Relaxed structures from a DFT study of gaseous NH2F; name: fluoroamine

They can include metastable forms and fragments. An ion may have rearranged or come apart. Learned potentials proposed many of the starting structures.

The neutral form of NH2F (1 F, 2 H and 1 N atoms, singlet), relaxed in ωB97X-D3(BJ):
4
pbc="F F F"
N -0.237 0 -0.298
H 0.595 -0.521 -0.576
H 0.073 0.962 -0.159
F -0.431 -0.442 1.032

The cation of NH2F (1 F, 2 H and 1 N atoms, charge +1, doublet), relaxed in ωB97X-D3(BJ):
4
pbc="F F F"
N 0.041 0.04 -0.077
H 0.508 -0.614 -0.721
H -0.043 1.064 -0.145
F -0.507 -0.491 0.943

The anion of NH2F (1 F, 2 H and 1 N atoms, charge -1, doublet), relaxed in ωB97X-D3(BJ):
4
pbc="F F F"
N 0.639 0.408 -0.534
H 1.182 -0.432 -0.293
H -0.281 0.225 0
F -1.539 -0.201 0.826
